Relaxed structures from a DFT study of SiH2(NEt2)2 adsorbed on hydroxylated monoclinic HfO2(-111), with 2.3 terminal OH, 2.3 bridging OH and 2.3 H2O per nm²

They can include metastable forms and reference structures, such as a clean host or a free molecule. Learned potentials proposed many of the starting structures, and made any amorphous part.

A slab (H32Hf48O112), relaxed in r2SCAN+rVV10 with the first 72 atoms held:
192
Lattice="14.5298 0 0 -5.9445 12.018 0 0 0 28" pbc="T T F"
H 2.18 3.369 5
H 9.445 3.369 5
H -0.793 9.378 5
H 6.472 9.378 5
O 3.929 0.6 5.249
O 11.194 0.6 5.249
H 3.527 1.527 5.204
H 10.792 1.527 5.204
H 0.205 6.006 5.15
H 7.47 6.006 5.15
O 0.957 6.609 5.249
O 8.222 6.609 5.249
H 0.555 7.536 5.204
H 7.819 7.536 5.204
H -2.767 12.015 5.15
H 4.498 12.015 5.15
O 2.861 2.971 5.549
O 10.126 2.971 5.549
O -0.111 8.98 5.549
O 7.154 8.98 5.549
H 4.6 4.389 5.776
H 11.865 4.389 5.776
H 1.628 10.398 5.776
H 8.893 10.398 5.776
O -1.87 4.726 6.223
O 5.395 4.726 6.223
O -4.842 10.735 6.223
O 2.423 10.735 6.223
O 6.437 1.038 6.784
O 13.701 1.038 6.784
O 3.464 7.047 6.784
O 10.729 7.047 6.784
O 0.894 4.283 6.934
O 8.159 4.283 6.934
O -2.079 10.292 6.934
O 5.186 10.292 6.934
Hf -0.883 3.156 7.337
Hf 6.381 3.156 7.337
Hf -3.856 9.165 7.337
Hf 3.409 9.165 7.337
Hf 4.547 0.285 7.419
Hf 11.812 0.285 7.419
Hf 1.575 6.294 7.419
Hf 8.84 6.294 7.419
O 4.473 2.422 7.485
O 11.738 2.422 7.485
O 1.501 8.431 7.485
O 8.766 8.431 7.485
O 2.497 0.797 7.561
O 9.762 0.797 7.561
Hf 2.481 2.946 7.597
Hf 9.746 2.946 7.597
O -0.475 6.806 7.561
O 6.79 6.806 7.561
Hf -0.491 8.954 7.597
Hf 6.773 8.954 7.597
Hf 0.632 0.088 7.899
Hf 7.897 0.088 7.899
Hf -2.34 6.097 7.899
Hf 4.925 6.097 7.899
O 3.103 4.87 8.197
O 10.367 4.87 8.197
O 0.13 10.88 8.197
O 7.395 10.88 8.197
O 0.626 2.219 8.479
O 7.891 2.219 8.479
O -2.346 8.228 8.479
O 4.919 8.228 8.479
O -1.35 4.4 8.805
O 5.915 4.4 8.805
O -4.323 10.409 8.805
O 2.942 10.409 8.805
O 4.669 0.567 9.459
O 11.934 0.567 9.459
O 1.697 6.575 9.459
O 8.962 6.575 9.459
O 2.818 2.797 9.839
O 10.083 2.797 9.839
O -0.154 8.806 9.839
O 7.111 8.806 9.839
O 0.325 0.149 10.022
O 7.59 0.149 10.023
O -2.647 6.157 10.022
O 4.618 6.158 10.022
Hf 2.748 4.965 10.36
Hf 10.013 4.965 10.36
Hf -0.225 10.974 10.36
Hf 7.04 10.974 10.36
Hf 0.933 2.111 10.617
Hf 8.198 2.111 10.617
O 0.864 4.238 10.6
O 8.129 4.237 10.6
Hf -2.04 8.12 10.617
Hf 5.225 8.12 10.617
O -2.108 10.247 10.599
O 5.157 10.247 10.6
O -1.065 2.578 10.818
O 6.2 2.578 10.819
Hf -1.133 4.708 10.81
Hf 6.132 4.708 10.81
O -4.037 8.587 10.819
O 3.228 8.587 10.818
Hf -4.105 10.717 10.809
Hf 3.159 10.717 10.809
Hf 4.318 1.848 11.04
Hf 11.583 1.848 11.04
Hf 1.346 7.857 11.04
Hf 8.611 7.857 11.04
O 2.442 0.661 11.396
O 9.707 0.661 11.396
O -0.53 6.67 11.396
O 6.735 6.67 11.396
O 4.247 4.02 11.572
O 11.511 4.02 11.572
O 1.274 10.029 11.572
O 8.539 10.029 11.572
O 5.37 0.236 11.942
O 12.636 0.237 11.942
O 2.398 6.245 11.942
O 9.662 6.244 11.942
O 1.132 2.41 12.629
O 8.399 2.412 12.629
O -1.838 8.421 12.628
O 5.425 8.42 12.629
O -0.822 4.593 12.943
O 6.443 4.593 12.943
O -3.795 10.603 12.942
O 3.47 10.602 12.942
O 3.961 1.941 13.192
O 11.226 1.942 13.193
O 0.989 7.95 13.192
O 8.254 7.95 13.191
Hf 2.141 0.719 13.525
Hf 9.406 0.719 13.524
Hf -0.831 6.728 13.524
Hf 6.434 6.728 13.525
Hf 4.577 3.862 13.803
Hf 11.843 3.862 13.804
Hf 1.605 9.871 13.803
Hf 8.869 9.871 13.803
O 0.278 0.004 13.861
O 7.542 0.005 13.856
O 2.585 4.391 13.914
O 9.85 4.391 13.917
O -2.695 6.015 13.852
O 4.57 6.014 13.856
O -0.388 10.4 13.914
O 6.876 10.4 13.91
Hf 5.491 0.521 13.976
Hf 12.756 0.52 13.977
Hf 2.519 6.53 13.976
Hf 9.784 6.53 13.976
Hf 0.68 3.665 14.098
Hf 7.945 3.666 14.098
Hf -2.293 9.675 14.097
Hf 4.972 9.674 14.097
O -1.1 2.529 14.479
O 6.165 2.53 14.478
O -4.073 8.54 14.478
O 3.193 8.539 14.478
O 0.631 5.782 14.635
O 7.896 5.782 14.635
O -2.341 11.791 14.635
O 4.923 11.791 14.635
O 1.677 2.093 15.199
O 8.939 2.092 15.2
O -1.297 8.102 15.199
O 5.97 8.103 15.198
H 2.476 2.435 15.638
H 9.737 2.431 15.642
H -0.499 8.443 15.639
H 6.769 8.447 15.635
O 8.457 9.809 15.849
O 4.176 3.813 15.851
O 11.448 3.823 15.853
O 1.203 9.821 15.851
O 6.097 0.192 16.156
O 13.356 0.184 16.158
H 3.519 5.274 16.2
H 10.79 5.279 16.2
O 3.126 6.203 16.156
O 10.393 6.206 16.155
H 0.545 11.281 16.2
H 7.801 11.272 16.2
H 6.854 0.786 16.262
H 14.113 0.776 16.269
H 3.882 6.798 16.261
H 11.148 6.804 16.259
H 4.856 3.411 16.397
H 12.13 3.423 16.399
H 1.884 9.418 16.396
H 9.137 9.405 16.394

The free adsorbate (C8H22N2Si), relaxed in r2SCAN+rVV10:
33
C8H22N2Si
Si -0.235 -0.581 -1.187
H 0.123 0.016 -2.504
H -0.908 -1.899 -1.368
C 1.846 0.571 1.602
C 2.052 0.089 0.17
N 1.126 -0.966 -0.223
C 1.497 -2.315 0.176
C 2.553 -2.953 -0.722
H 0.851 1.004 1.714
H 1.941 -0.253 2.312
H 2.586 1.329 1.869
H 1.928 0.937 -0.513
H 3.084 -0.255 0.036
H 1.855 -2.301 1.213
H 0.598 -2.937 0.17
H 3.462 -2.35 -0.759
H 2.174 -3.052 -1.74
H 2.826 -3.945 -0.357
C -0.896 3.075 -0.436
C -1.583 1.88 -1.091
N -1.243 0.607 -0.474
C -1.886 0.322 0.802
C -3.344 -0.106 0.67
H 0.189 2.981 -0.515
H -1.15 3.155 0.622
H -1.196 4.006 -0.919
H -2.67 2.029 -1.075
H -1.3 1.836 -2.145
H -1.317 -0.47 1.3
H -1.815 1.196 1.461
H -3.947 0.671 0.198
H -3.422 -1.009 0.063
H -3.777 -0.312 1.652
